Relaxed point defects in AlNi (Pm-3m)

Each is one defect in a periodic cell, named by the atoms that it adds and removes. Nearby atoms may have rearranged, and its site needn't be the most stable one. Unless it was free, the lattice is the bulk crystal's, which may come from another functional.

One Ni vacancy (Al32Ni31), relaxed in r2SCAN:
63
Lattice="5.7266 -5.7266 -5.7266 5.7266 5.7266 -5.7266 5.7266 5.7266 5.7266" pbc="T T T"
Al 8.585 -0.009 -8.581
Ni 7.158 1.432 -7.158
Ni 10.043 1.432 -7.18
Ni 7.158 -1.453 -7.137
Al 5.759 -2.896 -5.694
Al 8.599 0.005 -5.735
Al 8.599 2.859 -5.735
Al 11.445 2.872 -5.722
Ni 4.316 -1.453 -4.295
Ni 7.158 -1.388 -4.295
Ni 4.295 1.432 -4.295
Ni 7.158 1.432 -4.295
Ni 10.022 1.432 -4.295
Ni 4.316 4.316 -4.295
Ni 7.158 4.251 -4.295
Ni 10 4.316 -4.295
Ni 12.885 4.295 -4.295
Al 2.859 -2.855 -2.855
Al 5.759 -2.896 -2.896
Al 2.872 -0.009 -2.868
Al 5.718 0.005 -2.855
Al 8.599 0.005 -2.855
Al 2.872 2.872 -2.868
Al 5.718 2.859 -2.855
Al 8.599 2.859 -2.855
Al 11.445 2.872 -2.868
Al 11.458 5.718 -2.855
Al 5.759 5.759 -2.896
Al 8.558 5.759 -2.896
Ni 7.158 -1.453 -1.453
Ni 7.158 4.316 -1.453
Ni 10 7.158 -1.453
Ni 1.432 -1.41 -1.41
Ni 4.295 -1.432 -1.432
Ni 4.274 1.432 -1.41
Ni 7.158 1.432 -1.432
Ni 10.043 1.432 -1.41
Ni 4.295 4.295 -1.432
Ni 10.022 4.295 -1.432
Ni 7.158 7.158 -1.388
Al 0.032 0.032 0.032
Al 2.831 0.032 0.032
Al 5.731 -0.009 -0.009
Al 8.585 -0.009 -0.009
Al 2.831 2.831 0.032
Al 5.731 2.872 -0.009
Al 8.585 2.872 -0.009
Al 5.718 5.718 0.005
Al 8.599 5.718 0.005
Al 11.445 5.731 -0.009
Al 8.599 8.599 0.005
Al 11.445 8.585 -0.009
Ni 4.339 1.432 1.432
Ni 7.158 1.432 1.432
Ni 9.978 1.432 1.432
Ni 4.274 4.274 1.432
Ni 7.158 4.295 1.432
Ni 7.158 7.158 1.432
Al 2.831 2.831 2.831
Al 5.731 2.872 2.872
Al 5.718 5.718 2.859
Ni 4.295 4.295 4.295
Ni 7.158 7.158 4.251

One Al vacancy (Al31Ni32), relaxed in r2SCAN:
63
Lattice="5.7266 -5.7266 -5.7266 5.7266 5.7266 -5.7266 5.7266 5.7266 5.7266" pbc="T T T"
Al 8.579 -0.008 -8.574
Al 8.581 2.881 -8.571
Al 11.476 2.859 -8.593
Ni 10.062 1.417 -7.188
Ni 7.169 4.301 -7.151
Ni 12.899 4.286 -7.165
Ni 7.146 -1.463 -7.119
Ni 7.148 1.434 -7.147
Ni 9.999 4.319 -7.132
Al 5.793 -3.028 -5.661
Al 8.604 0.004 -5.736
Al 5.731 2.926 -5.723
Al 8.606 2.85 -5.733
Al 11.444 2.875 -5.721
Al 11.459 5.722 -5.73
Al 14.382 5.729 -5.723
Ni 5.792 5.79 -5.662
Al 8.427 5.791 -5.661
Ni 4.335 -1.463 -4.308
Ni 7.157 -1.393 -4.297
Ni 4.307 1.434 -4.305
Ni 7.157 1.428 -4.297
Ni 10.033 1.42 -4.291
Ni 7.198 4.208 -4.256
Ni 4.303 4.301 -4.285
Ni 9.992 4.333 -4.308
Ni 12.889 4.305 -4.305
Ni 10.063 7.155 -4.297
Ni 12.883 7.155 -4.297
Ni 15.663 7.196 -4.256
Al 5.793 5.791 -3.027
Al 2.88 -0.008 -2.875
Al 8.599 0.004 -2.855
Al 2.883 2.881 -2.873
Al 11.447 2.878 -2.875
Al 8.588 5.747 -2.866
Al 8.567 8.565 -2.886
Al 11.459 8.597 -2.855
Al 5.717 0.004 -2.85
Al 5.72 2.85 -2.848
Al 8.61 2.852 -2.844
Al 11.459 5.715 -2.85
Ni 4.321 4.319 -1.455
Ni 7.146 4.333 -1.462
Ni 4.265 1.417 -1.392
Ni 7.163 1.42 -1.42
Ni 10.03 1.44 -1.424
Ni 10.048 4.27 -1.406
Ni 7.157 7.155 -1.391
Ni 10.015 7.171 -1.439
Ni 10.025 10.023 -1.429
Al 2.861 2.859 0.022
Al 5.732 2.875 -0.01
Al 8.579 2.878 -0.007
Al 5.723 5.722 0.005
Al 8.604 5.715 0.005
Al 11.45 5.73 -0.004
Al 8.599 8.597 0.006
Ni 4.288 4.286 1.445
Ni 7.148 4.305 1.436
Ni 7.157 7.155 1.429
Al 5.731 5.729 2.928
Ni 7.198 7.196 4.21
